Relaxed structures: P42/nmc HfO2(101) on P63/mmc WS2(0001)

3 cells of HfO2(101) on 8 of WS2(0001), with [10-1] along [11-20]; the film is strained by +2.6% and +1.1% in the plane and −1.8% along its normal. The learned potential PET-MAD placed the film on the substrate, for up to three pairs of terminations. DFT then relaxed up to 6 Å on each side of the interface, with the rest of the substrate held and the rest of the film rigid, and the same atoms of each slab alone.

The strained slab of P42/nmc HfO2(101) alone (42 Hf and 84 O atoms), relaxed in r2SCAN+rVV10:
126
Lattice="6.3348 0 0 0 10.9722 0 0 0 33.6" pbc="T T F"
O 4.011 3.55 7.275
O 4.013 7.205 7.276
O 4.01 10.868 7.273
O 1.244 1.346 7.582
O 1.245 5.003 7.581
O 1.245 8.66 7.581
Hf 2.208 3.176 8.122
Hf 2.209 6.832 8.122
Hf 2.209 10.491 8.122
Hf 5.327 1.189 8.261
Hf 5.327 4.847 8.261
Hf 5.33 8.502 8.262
O 6.123 3.094 8.794
O 6.125 6.75 8.795
O 6.122 10.408 8.794
O 3.491 1.637 9.082
O 3.491 5.293 9.083
O 3.492 8.952 9.081
O 1.982 3.406 10.138
O 1.983 7.065 10.137
O 1.982 10.72 10.137
O 5.617 1.277 10.468
O 5.616 4.935 10.469
O 5.617 8.592 10.468
Hf 0.141 3.083 10.998
Hf 0.142 6.741 10.999
Hf 0.141 10.398 10.998
Hf 3.305 1.316 11.082
Hf 3.306 4.974 11.083
Hf 3.305 8.632 11.081
O 4.142 3.172 11.613
O 4.142 6.83 11.613
O 4.143 10.488 11.613
O 1.442 1.508 11.906
O 1.442 5.167 11.906
O 1.442 8.823 11.906
O 6.315 3.226 13.058
O 6.315 6.884 13.058
O 6.315 10.541 13.058
O 3.599 1.394 13.36
O 3.599 5.051 13.36
O 3.599 8.709 13.36
Hf 4.446 3.224 13.892
Hf 4.446 6.882 13.892
Hf 4.446 10.539 13.892
Hf 1.265 1.398 13.953
Hf 1.265 5.056 13.953
Hf 1.265 8.713 13.953
O 2.106 3.228 14.491
O 2.106 6.885 14.491
O 2.106 10.543 14.491
O 5.729 1.39 14.786
O 5.729 5.048 14.786
O 5.729 8.705 14.786
O 4.264 3.226 15.937
O 4.264 6.884 15.937
O 4.264 10.541 15.937
O 1.548 1.394 16.238
O 1.548 5.051 16.238
O 1.548 8.709 16.238
Hf 5.55 1.398 16.831
Hf 2.395 3.224 16.77
Hf 5.55 5.056 16.831
Hf 2.395 6.882 16.77
Hf 5.55 8.713 16.831
Hf 2.395 10.539 16.77
O 0.056 3.228 17.37
O 0.056 6.885 17.37
O 0.056 10.543 17.37
O 3.679 1.39 17.665
O 3.679 5.048 17.665
O 3.679 8.705 17.665
O 2.214 3.226 18.815
O 2.214 6.884 18.815
O 2.214 10.541 18.815
O 5.833 1.394 19.117
O 5.833 5.051 19.117
O 5.833 8.709 19.117
Hf 0.345 3.224 19.648
Hf 0.345 6.882 19.648
Hf 0.345 10.539 19.648
Hf 3.5 1.398 19.71
Hf 3.5 5.056 19.71
Hf 3.5 8.713 19.71
O 4.34 3.228 20.248
O 4.34 6.885 20.248
O 4.34 10.543 20.248
O 1.629 1.39 20.543
O 1.629 5.048 20.543
O 1.629 8.705 20.543
O 0.161 3.102 21.693
O 0.161 6.759 21.693
O 0.161 10.417 21.693
O 3.805 1.449 21.991
O 3.805 5.107 21.991
O 3.805 8.764 21.991
Hf 4.638 3.305 22.524
Hf 4.638 6.963 22.524
Hf 4.638 10.62 22.524
Hf 1.467 1.54 22.605
Hf 1.467 5.197 22.605
Hf 1.467 8.854 22.605
O 2.322 3.344 23.133
O 2.322 7.002 23.133
O 2.322 10.659 23.133
O 5.968 1.209 23.475
O 5.968 4.866 23.475
O 5.968 8.524 23.475
O 4.449 2.983 24.525
O 4.449 6.64 24.525
O 4.449 10.297 24.525
O 1.833 1.528 24.814
O 1.833 5.185 24.814
O 1.833 8.843 24.814
Hf 2.622 3.435 25.349
Hf 2.622 7.092 25.349
Hf 2.622 10.749 25.349
Hf 5.737 1.439 25.495
Hf 5.737 5.096 25.495
Hf 5.737 8.754 25.495
O 0.364 3.275 26.035
O 0.364 6.933 26.035
O 0.364 10.59 26.035
O 3.934 1.07 26.347
O 3.934 4.727 26.347
O 3.934 8.385 26.347
